Relaxed structures from a DFT study of CHCHCHCHCH adsorbed on Al-terminated θ-CuAl2(001)

They can include metastable forms and reference structures, such as a clean host or a free molecule. Learned potentials proposed many of the starting structures, and made any amorphous part.

A slab (Al64C5Cu24H5), relaxed in rev-vdW-DF2 with the first 48 atoms held:
98
Lattice="12.0884 0 0 0 12.0884 0 0 0 25" pbc="T T F"
Al 3.979 0.957 6
Al 10.023 0.957 6
Al 0.957 2.065 6
Al 7.001 2.065 6
Al 5.088 3.979 6
Al 11.132 3.979 6
Al 2.065 5.088 6
Al 8.11 5.088 6
Al 3.979 7.001 6
Al 10.023 7.001 6
Al 0.957 8.11 6
Al 7.001 8.11 6
Al 5.088 10.023 6
Al 11.132 10.023 6
Al 2.065 11.132 6
Al 8.11 11.132 6
Cu 0 0 7.218
Cu 6.044 0 7.218
Cu 3.022 3.022 7.218
Cu 9.066 3.022 7.218
Cu 0 6.044 7.218
Cu 6.044 6.044 7.218
Cu 3.022 9.066 7.218
Cu 9.066 9.066 7.218
Al 2.065 0.957 8.435
Al 8.11 0.957 8.435
Al 5.088 2.065 8.435
Al 11.132 2.065 8.435
Al 0.957 3.979 8.435
Al 7.001 3.979 8.435
Al 3.979 5.088 8.435
Al 10.023 5.088 8.435
Al 2.065 7.001 8.435
Al 8.11 7.001 8.435
Al 5.088 8.11 8.435
Al 11.132 8.11 8.435
Al 0.957 10.023 8.435
Al 7.001 10.023 8.435
Al 3.979 11.132 8.435
Al 10.023 11.132 8.435
Cu 0 0 9.653
Cu 6.044 0 9.653
Cu 3.022 3.022 9.653
Cu 9.066 3.022 9.653
Cu 0 6.044 9.653
Cu 6.044 6.044 9.653
Cu 3.022 9.066 9.653
Cu 9.066 9.066 9.653
Al 3.951 0.936 10.84
Al 10.015 0.92 10.783
Al 0.972 2.03 10.811
Al 11.163 3.939 10.816
Al 5.117 3.965 10.803
Al 2.079 5.09 10.818
Al 8.155 5.123 10.801
Al 3.974 6.997 10.813
Al 10.054 7.039 10.826
Al 0.922 8.126 10.816
Al 6.977 8.159 10.808
Al 5.067 10.052 10.848
Al 8.11 11.139 10.811
Al 7.022 2.052 10.87
Al 11.121 10.016 10.921
Al 2.058 11.121 10.873
Cu 3.03 3.02 12.117
Cu 9.082 2.999 12.13
Cu 0.002 6.043 12.14
Cu 6.06 6.071 12.101
Cu 3.017 9.065 12.121
Cu 9.062 9.112 12.135
Cu 0.006 12.039 12.079
Cu 6.022 0.031 12.173
Al 8.32 0.76 13.07
Al 11.127 2.002 13.112
Al 5.175 2.198 13.068
Al 0.9 3.924 13.087
Al 7.031 4.021 13.123
Al 4.029 5.076 13.127
Al 9.966 5.102 13.076
Al 2.168 6.898 13.051
Al 8.088 7.006 13.092
Al 5.126 8.16 13.107
Al 6.976 10.035 13.136
Al 3.882 11.217 13.148
Al 0.931 9.842 13.178
Al 1.833 1.217 13.308
Al 10.78 7.799 13.376
Al 10.213 11.017 13.462
C 11.814 8.923 14.575
C 2.655 12.012 14.584
C 1.633 10.986 14.995
C 11.331 10.244 15.15
H 0.392 8.342 15.248
H 1.991 9.967 15.225
C 0.295 11.231 15.325
H 3.272 0.35 15.394
H 12.085 0.179 15.55
H 10.542 10.24 15.924

A slab (Al64C5Cu24H5), relaxed in rev-vdW-DF2 with the first 48 atoms held:
98
Lattice="12.0884 0 0 0 12.0884 0 0 0 25" pbc="T T F"
Al 3.979 0.957 6
Al 10.023 0.957 6
Al 0.957 2.065 6
Al 7.001 2.065 6
Al 5.088 3.979 6
Al 11.132 3.979 6
Al 2.065 5.088 6
Al 8.11 5.088 6
Al 3.979 7.001 6
Al 10.023 7.001 6
Al 0.957 8.11 6
Al 7.001 8.11 6
Al 5.088 10.023 6
Al 11.132 10.023 6
Al 2.065 11.132 6
Al 8.11 11.132 6
Cu 0 0 7.218
Cu 6.044 0 7.218
Cu 3.022 3.022 7.218
Cu 9.066 3.022 7.218
Cu 0 6.044 7.218
Cu 6.044 6.044 7.218
Cu 3.022 9.066 7.218
Cu 9.066 9.066 7.218
Al 2.065 0.957 8.435
Al 8.11 0.957 8.435
Al 5.088 2.065 8.435
Al 11.132 2.065 8.435
Al 0.957 3.979 8.435
Al 7.001 3.979 8.435
Al 3.979 5.088 8.435
Al 10.023 5.088 8.435
Al 2.065 7.001 8.435
Al 8.11 7.001 8.435
Al 5.088 8.11 8.435
Al 11.132 8.11 8.435
Al 0.957 10.023 8.435
Al 7.001 10.023 8.435
Al 3.979 11.132 8.435
Al 10.023 11.132 8.435
Cu 0 0 9.653
Cu 6.044 0 9.653
Cu 3.022 3.022 9.653
Cu 9.066 3.022 9.653
Cu 0 6.044 9.653
Cu 6.044 6.044 9.653
Cu 3.022 9.066 9.653
Cu 9.066 9.066 9.653
Al 3.911 0.907 10.771
Al 10.015 0.958 10.791
Al 0.935 2.032 10.828
Al 7.006 2.06 10.837
Al 5.091 3.945 10.812
Al 11.143 3.949 10.809
Al 2.067 5.08 10.842
Al 8.131 5.093 10.835
Al 3.979 6.991 10.822
Al 10.041 6.999 10.83
Al 0.955 8.129 10.829
Al 7.008 8.117 10.81
Al 5.106 9.999 10.796
Al 8.15 11.137 10.796
Al 11.139 10.012 10.874
Al 1.988 11.08 10.955
Cu 6.105 0 12.095
Cu 2.969 2.98 12.134
Cu 9.063 3.03 12.138
Cu 6.066 6.03 12.129
Cu 9.108 9.067 12.1
Cu 12.035 12.053 12.063
Cu 0.033 6.047 12.151
Cu 3.008 9.096 12.196
Al 4.019 11.24 12.999
Al 8.23 0.862 13.073
Al 5.008 1.989 13.134
Al 0.785 3.827 13.07
Al 6.885 3.86 13.073
Al 4.005 5.035 13.129
Al 10.012 5.122 13.117
Al 2.195 6.913 13.077
Al 8.162 6.992 13.108
Al 5.18 8.165 13.085
Al 11.234 8.151 13.127
Al 7.052 10.017 13.113
Al 1.872 1.061 13.32
Al 11.014 1.89 13.256
Al 10.068 11.083 13.349
Al 1.303 10.388 13.7
C 11.931 9.314 14.57
C 1.609 11.965 14.957
C 10.905 10.335 15.078
H 0.298 8.721 15.391
H 2.535 12.081 15.546
H 10.056 9.868 15.609
C 0.405 0.174 15.741
C 11.302 11.574 15.761
H 0.461 1.027 16.433
H 10.517 12.007 16.393

A slab (Al64C5Cu24H5), relaxed in rev-vdW-DF2 with the first 48 atoms held:
98
Lattice="12.0884 0 0 0 12.0884 0 0 0 25" pbc="T T F"
Al 3.979 0.957 6
Al 10.023 0.957 6
Al 0.957 2.065 6
Al 7.001 2.065 6
Al 5.088 3.979 6
Al 11.132 3.979 6
Al 2.065 5.088 6
Al 8.11 5.088 6
Al 3.979 7.001 6
Al 10.023 7.001 6
Al 0.957 8.11 6
Al 7.001 8.11 6
Al 5.088 10.023 6
Al 11.132 10.023 6
Al 2.065 11.132 6
Al 8.11 11.132 6
Cu 0 0 7.218
Cu 6.044 0 7.218
Cu 3.022 3.022 7.218
Cu 9.066 3.022 7.218
Cu 0 6.044 7.218
Cu 6.044 6.044 7.218
Cu 3.022 9.066 7.218
Cu 9.066 9.066 7.218
Al 2.065 0.957 8.435
Al 8.11 0.957 8.435
Al 5.088 2.065 8.435
Al 11.132 2.065 8.435
Al 0.957 3.979 8.435
Al 7.001 3.979 8.435
Al 3.979 5.088 8.435
Al 10.023 5.088 8.435
Al 2.065 7.001 8.435
Al 8.11 7.001 8.435
Al 5.088 8.11 8.435
Al 11.132 8.11 8.435
Al 0.957 10.023 8.435
Al 7.001 10.023 8.435
Al 3.979 11.132 8.435
Al 10.023 11.132 8.435
Cu 0 0 9.653
Cu 6.044 0 9.653
Cu 3.022 3.022 9.653
Cu 9.066 3.022 9.653
Cu 0 6.044 9.653
Cu 6.044 6.044 9.653
Cu 3.022 9.066 9.653
Cu 9.066 9.066 9.653
Al 3.967 0.941 10.837
Al 7.031 2.039 10.842
Al 0.92 2.066 10.789
Al 5.114 3.935 10.801
Al 11.136 3.986 10.794
Al 8.147 5.133 10.789
Al 3.953 6.966 10.79
Al 10.063 7.014 10.826
Al 6.969 8.114 10.805
Al 5.08 10.023 10.831
Al 11.165 9.973 10.778
Al 2.063 11.142 10.808
Al 10.018 0.987 10.92
Al 2.038 5.054 10.889
Al 0.941 8.104 10.876
Al 8.131 11.163 10.86
Cu 12.042 0.02 12.099
Cu 9.069 3.098 12.068
Cu 6.054 6.038 12.102
Cu 9.017 9.012 12.072
Cu 2.981 9.075 12.123
Cu 6.095 0.01 12.191
Cu 2.961 2.998 12.155
Cu 0.021 6.068 12.189
Al 10.03 10.994 12.997
Al 2.013 0.919 13.14
Al 5.099 2.119 13.103
Al 0.645 3.688 13.074
Al 6.986 3.999 13.086
Al 4.033 5.029 13.137
Al 2.22 6.89 13.066
Al 8.137 6.941 13.111
Al 5.024 8.06 13.134
Al 6.874 9.897 13.067
Al 0.957 10.107 13.147
Al 3.919 11.185 13.105
Al 10.047 5.093 13.159
Al 10.926 8.037 13.319
Al 7.911 1.313 13.401
Al 10.794 1.841 13.538
C 12.005 9.157 14.611
C 9.393 0.921 14.718
C 9.66 11.496 14.876
H 0.642 8.414 15.002
H 8.733 10.958 15.187
H 9.238 1.455 15.68
C 11.676 10.114 15.703
C 10.768 11.12 15.807
H 0.256 10.017 16.568
H 10.833 11.728 16.721

A slab (Al64C5Cu24H5), relaxed in rev-vdW-DF2 with the first 48 atoms held:
98
Lattice="12.0884 0 0 0 12.0884 0 0 0 25" pbc="T T F"
Al 3.979 0.957 6
Al 10.023 0.957 6
Al 0.957 2.065 6
Al 7.001 2.065 6
Al 5.088 3.979 6
Al 11.132 3.979 6
Al 2.065 5.088 6
Al 8.11 5.088 6
Al 3.979 7.001 6
Al 10.023 7.001 6
Al 0.957 8.11 6
Al 7.001 8.11 6
Al 5.088 10.023 6
Al 11.132 10.023 6
Al 2.065 11.132 6
Al 8.11 11.132 6
Cu 0 0 7.218
Cu 6.044 0 7.218
Cu 3.022 3.022 7.218
Cu 9.066 3.022 7.218
Cu 0 6.044 7.218
Cu 6.044 6.044 7.218
Cu 3.022 9.066 7.218
Cu 9.066 9.066 7.218
Al 2.065 0.957 8.435
Al 8.11 0.957 8.435
Al 5.088 2.065 8.435
Al 11.132 2.065 8.435
Al 0.957 3.979 8.435
Al 7.001 3.979 8.435
Al 3.979 5.088 8.435
Al 10.023 5.088 8.435
Al 2.065 7.001 8.435
Al 8.11 7.001 8.435
Al 5.088 8.11 8.435
Al 11.132 8.11 8.435
Al 0.957 10.023 8.435
Al 7.001 10.023 8.435
Al 3.979 11.132 8.435
Al 10.023 11.132 8.435
Cu 0 0 9.653
Cu 6.044 0 9.653
Cu 3.022 3.022 9.653
Cu 9.066 3.022 9.653
Cu 0 6.044 9.653
Cu 6.044 6.044 9.653
Cu 3.022 9.066 9.653
Cu 9.066 9.066 9.653
Al 3.943 6.962 10.723
Al 4.001 0.976 10.8
Al 10.009 0.953 10.818
Al 6.97 2.111 10.754
Al 2.058 5.042 10.776
Al 8.098 5.108 10.811
Al 9.995 7.003 10.799
Al 11.136 10.002 10.817
Al 2.103 11.134 10.782
Al 8.1 11.13 10.809
Al 0.999 2.053 10.905
Al 5.074 4.026 10.896
Al 11.129 3.974 10.861
Al 0.944 8.097 10.86
Al 6.974 8.158 10.869
Al 5.059 10.036 10.888
Cu 6.057 6.095 12.009
Cu 6.04 0.019 12.083
Cu 3.007 9.026 12.124
Cu 0.064 0.005 12.153
Cu 3.087 3.035 12.249
Cu 9.021 3.081 12.163
Cu 12.078 6.026 12.158
Cu 9.015 9.07 12.156
Al 5.296 2.158 13.044
Al 2.237 6.63 13.02
Al 2.468 0.59 13.082
Al 8.087 0.992 13.11
Al 11.115 2.075 13.134
Al 0.907 3.901 13.139
Al 9.822 5.319 13.058
Al 11.106 8.114 13.146
Al 0.904 9.958 13.103
Al 9.998 11.211 13.083
Al 4.695 7.698 13.255
Al 7.174 10.241 13.295
Al 7.073 4.231 13.357
Al 7.909 7.162 13.406
Al 4.35 10.724 13.544
Al 4.399 4.944 13.626
C 5.798 9.774 14.671
C 5.557 8.274 14.943
C 5.857 4.958 15.085
C 6.793 7.407 15.23
C 6.671 6.006 15.578
H 6.023 10.355 15.592
H 5.922 4.067 15.73
H 4.84 8.149 15.781
H 7.51 7.913 15.902
H 7.411 5.691 16.328

A slab (Al64C5Cu24H5), relaxed in rev-vdW-DF2 with the first 48 atoms held:
98
Lattice="12.0884 0 0 0 12.0884 0 0 0 25" pbc="T T F"
Al 3.979 0.957 6
Al 10.023 0.957 6
Al 0.957 2.065 6
Al 7.001 2.065 6
Al 5.088 3.979 6
Al 11.132 3.979 6
Al 2.065 5.088 6
Al 8.11 5.088 6
Al 3.979 7.001 6
Al 10.023 7.001 6
Al 0.957 8.11 6
Al 7.001 8.11 6
Al 5.088 10.023 6
Al 11.132 10.023 6
Al 2.065 11.132 6
Al 8.11 11.132 6
Cu 0 0 7.218
Cu 6.044 0 7.218
Cu 3.022 3.022 7.218
Cu 9.066 3.022 7.218
Cu 0 6.044 7.218
Cu 6.044 6.044 7.218
Cu 3.022 9.066 7.218
Cu 9.066 9.066 7.218
Al 2.065 0.957 8.435
Al 8.11 0.957 8.435
Al 5.088 2.065 8.435
Al 11.132 2.065 8.435
Al 0.957 3.979 8.435
Al 7.001 3.979 8.435
Al 3.979 5.088 8.435
Al 10.023 5.088 8.435
Al 2.065 7.001 8.435
Al 8.11 7.001 8.435
Al 5.088 8.11 8.435
Al 11.132 8.11 8.435
Al 0.957 10.023 8.435
Al 7.001 10.023 8.435
Al 3.979 11.132 8.435
Al 10.023 11.132 8.435
Cu 0 0 9.653
Cu 6.044 0 9.653
Cu 3.022 3.022 9.653
Cu 9.066 3.022 9.653
Cu 0 6.044 9.653
Cu 6.044 6.044 9.653
Cu 3.022 9.066 9.653
Cu 9.066 9.066 9.653
Al 10.008 0.944 10.794
Al 3.974 0.951 10.828
Al 0.931 2.067 10.805
Al 6.998 2.093 10.816
Al 5.108 3.97 10.779
Al 2.066 5.118 10.848
Al 8.109 5.121 10.779
Al 10.011 6.994 10.784
Al 0.972 8.075 10.823
Al 5.123 9.984 10.785
Al 11.15 9.976 10.828
Al 2.092 11.133 10.818
Al 8.115 11.132 10.813
Al 11.109 3.984 10.852
Al 3.963 7.011 10.869
Al 7.024 8.084 10.912
Cu 6.061 0.05 12.115
Cu 3.005 3.026 12.13
Cu 9.055 3.068 12.126
Cu 6.029 6.082 12.108
Cu 3.025 9.052 12.115
Cu 0.013 12.047 12.119
Cu 12.076 6.01 12.155
Cu 9.049 9.03 12.162
Al 0.807 3.813 13.038
Al 3.945 5.117 13.001
Al 9.769 5.338 13.035
Al 2.128 0.881 13.087
Al 8.165 0.954 13.089
Al 5.154 2.171 13.082
Al 7.003 4.06 13.138
Al 11.12 8.085 13.13
Al 0.927 9.959 13.098
Al 6.93 10.026 13.056
Al 4.013 11.129 13.104
Al 9.99 11.154 13.086
Al 11.058 1.972 13.152
Al 5.069 8.158 13.198
Al 1.877 7.184 13.308
Al 7.836 7.161 13.581
C 2.97 6.099 14.612
H 2.48 5.204 15.037
C 4.145 6.468 15.322
C 4.811 7.726 15.281
H 4.112 8.575 15.399
C 7.335 7.643 15.461
H 4.655 5.678 15.897
C 6.115 7.875 15.996
H 8.181 7.777 16.154
H 6.039 8.213 17.042
